Relaxed structures from a DFT study of a Si dangling bond (backed by three O) near the interface of SiO2 on Si(110) (model 2)

They can include metastable forms and reference structures, such as a clean host or a free molecule. Learned potentials proposed many of the starting structures, and made any amorphous part.

A periodic cell (H7O146Si306, charge +1), relaxed in HSE06:
459
Lattice="10.8886 11.5491 0 -10.8886 11.5491 0 0.126 0.4346 30.8014" pbc="T T T"
O 0.713 4.483 0.497
O -1.502 5.941 0.479
Si 4.148 6.389 0.453
O -1.371 10.411 0.518
O 9.525 10.42 0.513
O 0.729 16.032 0.541
O -1.49 17.49 0.49
Si 4.141 17.942 0.475
O -5.295 7.046 0.796
O 5.596 7.047 0.784
H 0.558 7.713 0.841
O -5.089 11.798 0.841
O 5.783 11.793 0.845
H 0.576 19.271 0.844
O -3.434 8.918 1.183
O 7.463 8.916 1.173
Si -8.191 13.626 1.645
Si -2.451 10.11 1.717
Si 8.438 10.113 1.707
Si -9.554 11.665 1.704
Si 1.323 11.657 1.701
Si 2.689 13.62 1.678
Si -2.722 13.822 1.74
Si -2.529 5.883 1.786
Si -4.122 7.573 1.8
Si 6.766 7.574 1.787
Si 8.151 13.82 1.755
Si -4.102 15.66 1.777
Si 6.783 15.665 1.796
Si -2.53 17.431 1.788
Si 1.481 4.092 1.89
Si 2.615 9.707 1.933
Si 1.491 15.64 1.934
Si -8.26 9.713 1.952
Si -3.943 11.876 2.013
Si 6.934 11.87 2.01
Si 1.315 7.799 2.125
Si 1.321 19.356 2.133
Si 2.782 5.985 2.241
Si 2.784 17.54 2.267
Si -6.789 13.648 3.628
Si 4.101 13.642 3.645
Si 0.034 0.177 3.688
Si -1.322 2.122 3.677
Si -6.718 9.793 3.742
Si 4.16 9.788 3.726
Si 0.029 11.723 3.687
Si -1.322 13.67 3.676
Si -5.417 15.583 3.745
Si 0.073 4.008 3.785
Si -1.341 5.883 3.811
Si -5.323 7.883 3.83
Si 5.561 7.881 3.816
Si -1.334 9.791 3.774
Si 5.502 11.742 3.847
Si -5.383 11.752 3.846
Si 0.068 15.559 3.808
Si 5.467 15.584 3.761
Si -1.344 17.435 3.814
Si -1.334 21.346 3.767
Si -0.066 7.832 3.937
Si -0.068 19.386 3.939
Si 4.201 5.978 4.027
Si 4.206 17.532 4.046
Si -9.481 11.73 5.62
Si 1.406 11.728 5.619
Si -8.105 13.642 5.619
Si -2.667 13.647 5.641
Si 2.782 13.641 5.629
Si 8.221 13.645 5.642
Si 1.425 4.008 5.713
Si -2.719 5.911 5.704
Si -4.004 7.888 5.744
Si 6.878 7.889 5.734
Si -8.107 9.802 5.663
Si -2.687 9.831 5.701
Si 2.779 9.8 5.654
Si 8.2 9.829 5.694
Si -4.066 15.536 5.683
Si 6.825 15.535 5.691
Si 1.426 15.557 5.728
Si -2.723 17.463 5.703
Si 2.756 5.946 5.838
Si 1.408 7.876 5.755
Si -4.051 11.745 5.762
Si 6.836 11.742 5.761
Si 1.407 19.427 5.757
Si 2.755 17.498 5.85
Si 0.062 0.177 7.568
Si -1.312 2.092 7.576
Si 0.049 4.012 7.625
Si -1.316 5.934 7.601
Si -5.403 7.875 7.637
Si 0.033 7.875 7.644
Si 5.482 7.876 7.628
Si -6.769 9.8 7.611
Si -1.308 9.813 7.609
Si 4.117 9.8 7.604
Si 0.062 11.728 7.569
Si -6.78 13.638 7.592
Si -1.312 13.642 7.577
Si 4.109 13.638 7.598
Si -5.415 15.552 7.622
Si 0.046 15.563 7.635
Si 5.474 15.552 7.629
Si -1.32 17.484 7.601
Si 0.031 19.424 7.644
Si -1.31 21.362 7.603
Si 4.134 5.941 7.712
Si -5.413 11.726 7.662
Si 5.475 11.726 7.66
Si 4.136 17.491 7.722
Si -2.679 5.934 9.522
Si -4.03 7.87 9.54
Si 1.399 7.867 9.55
Si 6.854 7.87 9.532
Si -8.133 9.794 9.533
Si -2.675 9.8 9.532
Si 2.754 9.796 9.527
Si 8.209 9.8 9.524
Si -9.49 11.721 9.508
Si 1.399 11.724 9.509
Si -8.133 13.644 9.531
Si -2.675 13.642 9.507
Si 2.756 13.648 9.535
Si 8.214 13.642 9.506
Si -4.042 15.558 9.54
Si 6.849 15.559 9.546
Si -2.684 17.484 9.519
Si 1.398 19.416 9.55
Si 1.399 4.018 9.561
Si 2.757 5.941 9.606
Si -4.038 11.721 9.562
Si 6.849 11.722 9.559
Si 1.397 15.569 9.569
Si 2.758 17.491 9.614
Si -1.322 2.102 11.43
Si -1.323 5.935 11.447
Si -5.406 7.864 11.45
Si 5.476 7.864 11.44
Si 4.124 9.795 11.446
Si 0.031 11.726 11.427
Si 10.918 11.72 11.424
Si -1.324 13.653 11.433
Si -1.331 17.484 11.445
Si 0.03 19.409 11.447
Si -1.326 21.339 11.447
Si 0.048 4.012 11.492
Si 4.128 5.931 11.509
Si 0.035 7.861 11.451
Si -6.762 9.791 11.453
Si -1.32 9.792 11.456
Si -5.408 11.72 11.469
Si 5.478 11.724 11.465
Si -6.764 13.641 11.463
Si 4.126 13.649 11.464
Si -5.401 15.562 11.479
Si 0.044 15.565 11.498
Si 5.492 15.567 11.486
Si 4.131 17.483 11.517
Si 1.425 7.841 13.337
Si 8.168 9.796 13.347
Si -9.48 11.711 13.327
Si 1.413 11.723 13.328
Si -2.694 13.665 13.344
Si 8.196 13.667 13.339
Si 1.417 19.387 13.335
Si 1.418 3.988 13.43
Si -2.686 5.949 13.364
Si 2.774 5.913 13.433
Si -4.067 7.869 13.372
Si 6.808 7.869 13.364
Si -8.134 9.783 13.369
Si -2.708 9.797 13.362
Si 2.752 9.792 13.361
Si -4.038 11.736 13.374
Si 6.847 11.742 13.369
Si -8.102 13.616 13.411
Si 2.79 13.631 13.41
Si 1.413 15.547 13.437
Si -4.07 15.575 13.43
Si 6.829 15.582 13.437
Si -2.702 17.497 13.357
Si 2.776 17.467 13.442
Si -1.341 2.094 15.245
Si 0.068 7.875 15.225
Si -1.293 9.778 15.233
Si 0.041 11.725 15.223
Si 0.044 19.416 15.212
Si -1.319 21.321 15.221
Si 0.024 23.262 15.214
Si -1.29 5.914 15.253
Si -5.46 7.875 15.277
Si 5.401 7.881 15.258
Si -6.778 9.848 15.298
Si 4.104 9.863 15.286
Si -5.345 11.685 15.319
Si 5.533 11.7 15.311
Si -1.338 13.645 15.25
Si -1.321 17.46 15.253
Si 0.053 3.989 15.358
Si 4.068 5.927 15.408
Si -6.755 13.609 15.372
Si 4.139 13.635 15.368
Si -5.431 15.546 15.392
Si 0.042 15.551 15.364
Si 5.48 15.563 15.408
Si 4.078 17.482 15.415
Si -2.693 5.815 17.127
Si -4.016 7.764 17.111
Si 6.809 7.773 17.106
Si 1.479 8.085 17.084
Si -2.781 17.364 17.091
Si 1.458 19.616 17.069
Si -2.49 9.575 17.237
Si 8.341 9.58 17.208
Si -3.908 11.544 17.206
Si 6.952 11.563 17.205
Si -9.607 11.877 17.187
Si 1.311 11.898 17.19
Si -2.693 13.53 17.168
Si 8.186 13.534 17.158
Si 2.629 6.027 17.315
Si -8.091 9.973 17.258
Si 2.819 9.992 17.259
Si -8.152 13.703 17.299
Si 2.744 13.744 17.291
Si 2.635 17.58 17.322
Si 1.32 4.056 17.381
Si -4.145 15.435 17.382
Si 6.783 15.467 17.399
Si 1.298 15.627 17.393
O 0.09 0.585 18.324
O 0.13 12.161 18.336
O -1.361 9.281 18.439
O -1.416 20.829 18.406
Si -1.066 1.659 18.797
Si 0.041 8.493 18.83
Si -1.048 13.202 18.813
Si -0.043 19.993 18.764
Si -5.357 7.767 19.021
Si 5.465 7.756 19.021
Si -1.543 17.327 19.04
Si -1.409 5.797 19.073
Si -6.568 9.791 19.119
Si 4.318 9.82 19.136
Si -5.269 11.771 19.089
Si 5.605 11.81 19.1
O -0.224 6.937 19.227
O -0.35 18.458 19.17
Si -0.15 3.752 19.28
Si 3.936 5.969 19.258
Si -6.88 13.459 19.295
Si 4.013 13.528 19.281
Si -0.233 15.352 19.266
Si 3.982 17.547 19.251
Si -5.617 15.55 19.368
Si 5.324 15.587 19.396
O 0.858 9.262 20.019
O 0.774 20.711 19.985
O -4.241 7.604 20.224
O 6.562 7.552 20.227
O -1.686 12.52 20.171
O 9.191 12.58 20.179
H -7.367 9.733 20.376
H 3.52 9.789 20.385
O -4.299 12.12 20.39
O 6.586 12.188 20.379
Si -2.869 6.803 20.586
Si -2.985 18.275 20.608
O -9.419 11.577 20.819
O 1.541 11.674 20.93
O -3.124 14.545 20.861
Si -3.026 12.935 20.969
Si 7.86 12.952 21.016
O 7.76 14.569 21.01
O -1.899 7.984 21.141
Si -8.214 12.622 21.192
Si 2.641 12.866 21.181
O -2.02 19.444 21.187
Si 0.789 21.722 21.235
Si 1.033 10.187 21.345
Si -4.215 15.665 21.305
Si 2.894 5.884 21.408
Si 0.711 15.386 21.42
Si 6.738 15.773 21.353
O 1.411 16.862 21.425
Si 2.891 17.498 21.378
Si 0.803 3.584 21.453
O 1.543 5.013 21.464
O -3.346 5.623 21.597
O 1.812 14.204 21.559
O -3.478 17.088 21.607
O 1.899 2.39 21.741
O -0.719 21.731 21.803
O -0.453 10.121 22.012
O 2.483 7.252 22.145
Si -1.738 9.166 22.212
O 2.82 18.895 22.223
Si -1.908 20.694 22.187
O 3.975 5.095 22.305
O 7.603 9.977 22.295
O -3.093 10.06 22.267
O -7.29 11.823 22.347
O 3.795 16.508 22.283
O 2.13 9.704 22.449
O 3.579 12.424 22.426
O -2.991 12.633 22.55
O 1.738 21.23 22.473
O 7.908 12.544 22.567
O -0.278 3.545 22.694
O -4.841 15.277 22.767
O -0.232 15.281 22.766
O 6.083 15.589 22.847
Si 2.819 8.441 23.178
Si 2.595 20.122 23.193
Si 7.298 11.232 23.28
Si -3.446 11.28 23.27
O 4.449 8.412 23.391
Si 4.898 16.497 23.448
O -6.651 9.189 23.463
O 5.717 11.333 23.539
Si -5.919 16.239 23.503
O -1.639 8.385 23.604
Si -6.601 11.012 23.555
O -5.036 11.264 23.614
O -1.6 20.003 23.596
O -5.61 6.539 23.692
Si 4.372 12.195 23.819
O -5.29 17.606 24.088
Si -0.003 3.446 24.293
Si 0.141 15.041 24.329
O 1.598 3.591 24.433
Si -5.622 7.95 24.443
H 4.75 13.483 24.387
O 1.761 15.156 24.43
Si 5.362 7.608 24.489
O -4.139 8.5 24.638
O 8.133 11.083 24.643
O -2.603 11.17 24.618
O 2.203 8.286 24.686
O 6.816 8.286 24.662
O -6.687 15.4 24.661
O 2.062 19.891 24.692
O 4.327 15.799 24.789
O -0.394 1.986 24.876
Si -2.535 8.114 24.893
O -7.394 11.236 24.925
O 3.45 11.391 24.911
O -0.271 13.565 24.864
Si -2.473 19.596 24.882
O -0.763 4.558 25.205
O 2.656 5.849 25.154
O -2.406 6.563 25.234
O 2.524 17.504 25.24
O -2.19 18.052 25.177
Si 2.766 4.262 25.297
Si 2.813 15.932 25.364
O -0.539 16.092 25.36
Si 2.851 7.3 25.813
O -6.549 7.875 25.756
Si 2.762 18.957 25.844
O 4.456 7.63 25.868
O -1.868 9.059 26.018
O -1.846 20.559 26.023
Si -1.325 5.757 26.131
Si -2.157 10.646 26.075
Si 8.651 10.572 26.079
Si -1.189 17.313 26.189
Si -0.649 1.571 26.423
Si -0.594 13.168 26.408
Si -7.515 11.416 26.547
Si 3.339 11.454 26.53
O 9.888 11.531 26.526
O -0.904 11.567 26.532
O -0.112 6.707 26.595
O -0.014 18.306 26.663
O 2.539 3.879 26.846
O -1.949 13.929 26.817
O -7.721 12.961 26.897
O 8.952 13.946 26.905
O 2.596 15.479 26.889
O -3.44 10.664 27.025
O 3.17 12.987 26.99
O 7.4 10.537 27.077
O -8.822 10.612 27.08
O 2.029 10.643 27.051
O 4.756 10.939 27.149
O 6.502 12.969 27.075
O -4.434 13.057 27.111
O -6.084 10.949 27.155
O 6.762 15.435 27.249
O -4.058 15.52 27.205
O 0.647 2.014 27.308
O -4.487 6.562 27.286
H 5.695 6.914 27.319
O 2.249 7.294 27.31
O 0.651 13.657 27.337
O -4.259 18.244 27.306
O 2.296 18.985 27.381
O -2.119 5.411 27.497
O -2.013 16.985 27.543
Si -4.638 11.54 27.596
Si 6.219 11.469 27.592
Si -8.712 14.036 27.583
Si -3.337 14.133 27.607
Si 2.193 14.089 27.627
Si 7.53 14.071 27.645
H -5.22 6.924 27.785
Si -3.687 5.298 27.894
Si 0.708 7.269 27.871
Si -3.599 16.911 27.892
Si 0.749 18.871 27.961
O 0.427 8.825 28.205
O 0.423 20.413 28.302
Si 1.321 10.155 28.441
Si 1.337 21.733 28.488
O -8.364 14.254 29.15
O 0.34 6.364 29.17
O 0.371 11.191 29.232
O -4.401 11.54 29.177
O 6.437 11.547 29.176
O -2.95 14.049 29.191
O 7.892 14.009 29.238
O 2.511 14.313 29.2
O 0.405 17.934 29.235
O 0.398 22.801 29.236
O 2.553 9.975 29.427
O -3.954 5.161 29.486
O -8.321 10.01 29.475
O -3.923 16.712 29.472
O -1.154 4.211 29.84
O -6.834 12.361 29.915
O -1.1 15.761 29.851
O 4.009 12.367 29.951
O -5.753 14.694 29.969
O 5.121 14.689 30.009
O -0.638 13.232 30.241
Si -7.176 13.924 30.231
O -0.642 1.707 30.268
Si -1.814 2.806 30.315
O 3.464 7.866 30.335
Si -5.503 11.535 30.326
Si 5.348 11.537 30.332
Si 3.691 13.933 30.271
Si -1.784 14.358 30.297
O 3.476 19.428 30.346
Si -0.341 5.501 30.376
O 4.525 5.514 30.355
Si -0.311 17.054 30.41
O 4.512 17.068 30.371
O -5.891 9.989 30.486
O 4.968 9.99 30.491
Si -5.065 16.095 30.457
Si 5.805 16.091 30.489
Si 3.454 9.456 30.629
Si -7.407 9.468 30.657
Si -0.076 11.785 30.675
Si 10.818 11.81 30.689

A periodic cell (H7O146Si306, net moment 1 μB), relaxed in HSE06:
459
Lattice="10.8886 11.5491 0 -10.8886 11.5491 0 0.126 0.4346 30.8014" pbc="T T T"
O 0.72 4.473 0.534
O -1.494 5.929 0.483
Si 4.146 6.39 0.46
O -1.361 10.401 0.517
O 9.532 10.398 0.515
O 0.723 16.025 0.531
O -1.494 17.478 0.485
Si 4.146 17.939 0.461
O -5.293 7.042 0.793
O 5.596 7.042 0.793
H 0.563 7.713 0.845
O -5.092 11.812 0.839
O 5.801 11.811 0.84
H 0.564 19.262 0.844
O -3.426 8.91 1.181
O 7.464 8.911 1.18
Si -2.449 10.107 1.71
Si 8.443 10.106 1.708
Si -9.562 11.662 1.701
Si 1.325 11.662 1.699
Si -8.197 13.624 1.665
Si 2.693 13.622 1.66
Si -2.724 13.818 1.742
Si 8.165 13.819 1.747
Si -2.529 5.873 1.783
Si -4.12 7.567 1.793
Si 6.769 7.567 1.792
Si -4.106 15.654 1.78
Si 6.783 15.654 1.783
Si -2.53 17.422 1.783
Si 1.488 4.09 1.924
Si -8.272 9.71 1.935
Si 2.615 9.711 1.937
Si 1.489 15.638 1.921
Si -3.945 11.872 2.007
Si 6.947 11.871 2.009
Si 1.317 7.801 2.129
Si 1.317 19.35 2.128
Si 2.785 5.988 2.253
Si 2.785 17.537 2.253
Si -6.787 13.642 3.636
Si 4.102 13.642 3.634
Si 0.031 0.175 3.687
Si -1.32 2.122 3.678
Si -6.725 9.788 3.727
Si 4.163 9.789 3.727
Si 0.031 11.724 3.686
Si -1.322 13.671 3.675
Si 0.071 4.01 3.803
Si -1.344 5.883 3.811
Si -5.324 7.881 3.822
Si 5.564 7.881 3.821
Si -1.335 9.794 3.771
Si -5.383 11.743 3.843
Si 5.506 11.743 3.843
Si -5.417 15.581 3.75
Si 0.071 15.558 3.801
Si 5.471 15.581 3.752
Si -1.344 17.432 3.81
Si -1.334 21.342 3.771
Si -0.068 7.833 3.938
Si -0.067 19.381 3.937
Si 4.205 5.979 4.035
Si 4.205 17.528 4.036
Si -9.482 11.729 5.618
Si 1.406 11.729 5.617
Si -8.104 13.641 5.623
Si -2.668 13.646 5.639
Si 2.784 13.64 5.622
Si 8.221 13.646 5.641
Si 1.427 4.008 5.724
Si -2.722 5.913 5.703
Si -4.008 7.889 5.739
Si 6.88 7.889 5.738
Si -8.107 9.8 5.655
Si -2.687 9.83 5.699
Si 2.781 9.801 5.655
Si 8.201 9.83 5.698
Si -4.065 15.536 5.685
Si 6.823 15.535 5.687
Si 1.427 15.556 5.723
Si -2.721 17.462 5.703
Si 2.757 5.948 5.843
Si 1.407 7.877 5.756
Si -4.052 11.743 5.76
Si 6.836 11.743 5.76
Si 2.757 17.496 5.843
Si 1.407 19.426 5.756
Si 0.062 0.179 7.567
Si -1.312 2.094 7.576
Si 0.047 4.014 7.631
Si -1.319 5.936 7.601
Si -5.405 7.877 7.634
Si 0.032 7.876 7.645
Si 5.484 7.877 7.633
Si -6.771 9.801 7.606
Si -1.309 9.814 7.607
Si 4.118 9.801 7.606
Si 0.062 11.728 7.567
Si -6.78 13.639 7.593
Si -1.313 13.643 7.575
Si 4.108 13.639 7.593
Si -5.415 15.554 7.624
Si 0.047 15.563 7.63
Si 5.473 15.553 7.625
Si -1.318 17.485 7.6
Si 0.032 19.425 7.644
Si -1.31 21.363 7.607
Si 4.134 5.943 7.718
Si -5.413 11.727 7.66
Si 5.475 11.727 7.66
Si 4.134 17.492 7.718
Si -2.681 5.938 9.521
Si -4.033 7.873 9.538
Si 6.855 7.872 9.537
Si -8.134 9.798 9.529
Si -2.677 9.802 9.53
Si 2.755 9.798 9.529
Si 8.211 9.802 9.529
Si -9.491 11.725 9.507
Si 1.398 11.725 9.507
Si -8.133 13.649 9.531
Si -2.676 13.645 9.505
Si 2.756 13.649 9.531
Si 8.213 13.645 9.506
Si -4.042 15.562 9.541
Si 6.847 15.561 9.542
Si -2.681 17.487 9.52
Si 1.397 4.022 9.566
Si 2.757 5.944 9.611
Si 1.397 7.87 9.552
Si -4.04 11.724 9.56
Si 6.849 11.724 9.56
Si 1.397 15.571 9.566
Si 2.758 17.493 9.611
Si 1.398 19.419 9.551
Si -1.324 2.107 11.431
Si -1.329 5.94 11.447
Si -5.41 7.868 11.447
Si 5.479 7.868 11.446
Si -6.765 9.796 11.45
Si 4.124 9.796 11.449
Si 0.029 11.727 11.423
Si 10.917 11.726 11.424
Si -1.324 13.656 11.43
Si -1.328 17.489 11.446
Si 0.045 4.019 11.496
Si 4.128 5.937 11.515
Si 0.032 7.865 11.452
Si -1.324 9.795 11.455
Si -5.41 11.725 11.467
Si 5.479 11.725 11.466
Si -6.764 13.649 11.46
Si 4.124 13.649 11.461
Si -5.399 15.569 11.481
Si 0.046 15.568 11.495
Si 5.49 15.569 11.482
Si 4.128 17.486 11.515
Si 0.032 19.414 11.45
Si -1.325 21.343 11.454
Si 1.418 7.845 13.342
Si -9.48 11.722 13.325
Si 1.41 11.722 13.324
Si -2.694 13.671 13.34
Si 8.195 13.671 13.341
Si 1.419 19.394 13.34
Si 1.413 4 13.434
Si 2.775 5.922 13.442
Si -2.694 5.956 13.361
Si -4.076 7.875 13.372
Si 6.813 7.874 13.371
Si -8.137 9.793 13.365
Si -2.715 9.801 13.36
Si 2.752 9.793 13.364
Si 8.174 9.801 13.359
Si -4.041 11.744 13.373
Si 6.848 11.744 13.372
Si -8.103 13.63 13.404
Si 2.787 13.63 13.406
Si 1.414 15.549 13.434
Si -4.065 15.585 13.43
Si 6.824 15.585 13.432
Si -2.694 17.504 13.36
Si 2.775 17.471 13.441
Si -1.34 2.1 15.246
Si 0.058 7.878 15.228
Si -1.307 9.781 15.234
Si 0.033 11.724 15.216
Si -1.338 13.649 15.244
Si 0.057 19.427 15.226
Si -1.308 21.329 15.233
Si 0.031 23.272 15.216
Si -1.309 5.922 15.256
Si -5.475 7.889 15.273
Si 5.414 7.887 15.272
Si -6.786 9.863 15.293
Si 4.103 9.862 15.292
Si -5.354 11.698 15.315
Si 5.535 11.697 15.313
Si -1.309 17.471 15.255
Si 0.044 4.004 15.362
Si 4.07 5.939 15.418
Si -6.754 13.631 15.358
Si 4.136 13.631 15.362
Si -5.422 15.562 15.393
Si 0.044 15.553 15.362
Si 5.468 15.563 15.396
Si 4.071 17.487 15.418
Si -2.747 5.83 17.107
Si -4.053 7.783 17.118
Si 6.835 7.781 17.118
Si 1.468 8.085 17.09
Si -2.749 17.377 17.104
Si 1.469 19.633 17.086
Si -2.515 9.588 17.236
Si 8.373 9.586 17.235
Si -3.93 11.56 17.208
Si 6.957 11.557 17.205
Si -9.588 11.895 17.181
Si 1.305 11.895 17.18
Si -2.703 13.534 17.154
Si 8.182 13.533 17.155
Si 2.634 6.037 17.332
Si -8.078 9.989 17.265
Si 2.813 9.987 17.264
Si -8.153 13.736 17.275
Si 2.739 13.737 17.282
Si 2.634 17.586 17.329
Si 1.3 4.078 17.389
Si -4.127 15.457 17.381
Si 6.762 15.458 17.386
Si 1.302 15.627 17.388
O 0.114 0.615 18.317
O 0.119 12.162 18.318
O -1.379 9.301 18.433
O -1.379 20.848 18.432
Si -1.067 1.655 18.794
Si 0.007 8.487 18.822
Si -1.06 13.205 18.791
Si 0.007 20.03 18.815
Si -5.396 7.767 19.035
Si 5.497 7.765 19.039
Si -1.493 5.811 19.056
Si -6.57 9.815 19.139
Si 4.319 9.812 19.139
Si -5.285 11.801 19.099
Si 5.601 11.799 19.094
Si -1.494 17.351 19.052
O -0.297 6.938 19.198
O -0.301 18.482 19.188
Si -0.233 3.792 19.253
Si 3.956 5.986 19.275
Si -6.894 13.509 19.264
Si 3.998 13.507 19.274
Si -0.226 15.34 19.255
Si 3.955 17.536 19.273
Si -5.598 15.568 19.36
Si 5.294 15.569 19.369
O 0.839 9.215 20.022
O 0.844 20.753 20.015
O -4.286 7.583 20.234
O 6.615 7.588 20.23
O -1.687 12.531 20.152
O 9.199 12.534 20.159
H -7.366 9.778 20.39
H 3.518 9.776 20.388
O -4.299 12.16 20.38
O 6.587 12.156 20.373
Si -2.935 6.767 20.618
Si -2.933 18.304 20.618
O -9.365 11.619 20.87
O 1.53 11.622 20.896
O 7.776 14.544 20.917
O -3.107 14.55 20.894
Si -3.013 12.936 20.981
Si 7.868 12.929 20.988
O -1.962 7.933 21.19
Si -8.26 12.797 21.155
Si 2.636 12.799 21.175
O -1.943 19.451 21.197
Si 0.976 10.16 21.338
Si -4.192 15.684 21.301
Si 6.702 15.692 21.312
Si 0.976 21.709 21.324
Si 0.687 3.731 21.417
O 1.434 5.162 21.403
Si 2.865 5.899 21.41
Si 0.698 15.294 21.419
O 1.435 16.731 21.408
Si 2.869 17.464 21.41
O 1.775 2.544 21.597
O -3.43 5.561 21.594
O 1.788 14.107 21.595
O -3.447 17.106 21.594
O -0.522 21.654 21.949
O -0.524 10.115 21.961
O 2.561 7.274 22.177
Si -1.796 9.149 22.233
O 2.591 18.839 22.188
Si -1.783 20.677 22.227
O 3.85 4.992 22.312
O -3.155 10.027 22.294
O 7.743 9.997 22.27
O 3.851 16.548 22.308
O -7.29 12.312 22.365
O 3.594 12.331 22.399
O 2.045 9.698 22.477
O -2.947 12.591 22.546
O 7.915 12.565 22.549
O 2.045 21.262 22.468
O -0.303 3.655 22.732
O -0.286 15.211 22.738
O -4.856 15.325 22.753
O 6.038 15.357 22.77
Si 2.803 8.481 23.208
Si 2.81 20.061 23.21
Si 7.354 11.225 23.254
Si -3.519 11.27 23.273
O 4.431 8.536 23.423
O -6.454 8.598 23.438
O 5.765 11.264 23.491
O -5.106 11.357 23.535
Si -5.958 16.268 23.476
Si 4.939 16.318 23.472
O -1.605 8.398 23.629
O -1.59 19.943 23.632
Si 4.413 12.118 23.784
Si -6.489 12.192 23.781
O 5.541 6.137 23.948
O -5.34 6.198 23.904
Si 0.047 3.445 24.306
H 4.8 13.4 24.347
Si 0.071 14.997 24.309
O 1.659 3.547 24.41
O 1.685 15.098 24.412
Si -5.547 7.702 24.461
Si 5.343 7.659 24.459
O -2.692 11.13 24.64
O 8.176 11.096 24.626
O -4.088 8.346 24.689
O 2.197 8.296 24.716
O 6.803 8.307 24.662
O -6.647 15.488 24.719
O 4.258 15.587 24.747
O 2.198 19.88 24.716
O -0.361 1.976 24.857
Si -2.496 8.055 24.914
O 3.489 11.331 24.893
O -7.404 11.382 24.895
O -0.339 13.527 24.858
Si -2.493 19.586 24.906
O 2.586 5.854 25.174
O -2.27 6.506 25.224
O 2.531 17.433 25.182
O -2.257 18.037 25.214
Si 2.769 4.272 25.314
O -0.641 4.516 25.312
Si 2.767 15.858 25.322
O -0.612 16.064 25.323
Si 2.846 7.295 25.828
O -6.439 7.598 25.844
O 4.459 7.595 25.85
Si 2.832 18.87 25.828
O -1.854 9.026 26.04
O -1.872 20.559 26.042
Si -2.204 10.598 26.078
Si 8.669 10.583 26.069
Si -1.238 5.736 26.182
Si -1.227 17.281 26.184
Si -0.641 1.569 26.405
Si -0.631 13.129 26.406
Si -7.531 11.443 26.515
Si 3.351 11.432 26.509
O -0.955 11.536 26.532
O 9.918 11.525 26.518
O -0.041 6.705 26.643
O -0.043 18.265 26.648
O -1.957 13.925 26.845
O 2.526 3.884 26.859
O 3.158 12.968 26.945
O 8.929 13.916 26.858
O 2.537 15.447 26.863
O -8.839 10.626 27.041
O 2.043 10.624 27.044
O -7.719 12.967 26.985
O -3.462 10.605 27.065
O 7.411 10.599 27.055
O -6.114 10.937 27.143
O -4.429 13.017 27.09
O 6.454 13.015 27.103
O 4.764 10.941 27.155
O -4.093 15.488 27.223
O 6.795 15.484 27.231
O 0.63 2.029 27.317
O -4.297 6.664 27.321
H -5.235 6.862 27.264
H 5.666 6.866 27.262
O 0.632 13.599 27.323
O -4.285 18.217 27.321
O 2.305 7.307 27.35
O 2.3 18.887 27.354
O -2.044 5.402 27.549
O -2.037 16.945 27.548
Si -4.665 11.503 27.586
Si 6.219 11.499 27.592
Si -8.729 14.048 27.611
Si -3.358 14.103 27.614
Si 2.169 14.053 27.6
Si 7.527 14.099 27.625
Si -3.628 5.333 27.9
Si 0.764 7.267 27.919
Si -3.622 16.882 27.897
Si 0.759 18.831 27.923
O 0.466 8.818 28.257
O 0.455 20.38 28.26
Si 1.349 10.157 28.448
Si 1.351 21.713 28.446
O 0.393 6.359 29.214
O 0.397 11.194 29.236
O 6.452 11.538 29.176
O -4.445 11.553 29.172
O -2.975 14.03 29.204
O 7.908 14.027 29.215
O -8.399 14.284 29.184
O 2.506 14.276 29.172
O 0.393 17.918 29.217
O 0.406 22.756 29.235
O -8.295 9.998 29.424
O 2.594 10.001 29.427
O -3.933 5.148 29.487
O -3.933 16.693 29.483
O -1.114 4.195 29.852
O 4.025 12.36 29.949
O -1.111 15.747 29.851
O -6.874 12.363 29.953
O -5.776 14.689 29.982
O 5.12 14.689 29.984
O -0.653 1.673 30.244
O -0.651 13.221 30.238
Si -7.204 13.931 30.249
Si 3.693 13.927 30.245
Si -1.8 2.797 30.3
O 3.467 7.876 30.347
Si -5.529 11.545 30.332
Si 5.366 11.539 30.335
Si -1.798 14.346 30.294
O 3.47 19.425 30.346
Si -0.319 5.491 30.395
O 4.517 5.514 30.364
Si -0.318 17.044 30.394
O 4.516 17.061 30.369
O -5.899 9.997 30.516
O 4.989 9.994 30.524
Si -5.078 16.087 30.464
Si 5.812 16.087 30.468
Si -7.416 9.467 30.635
Si 3.471 9.467 30.638
Si -0.072 11.783 30.672
Si 10.82 11.784 30.674
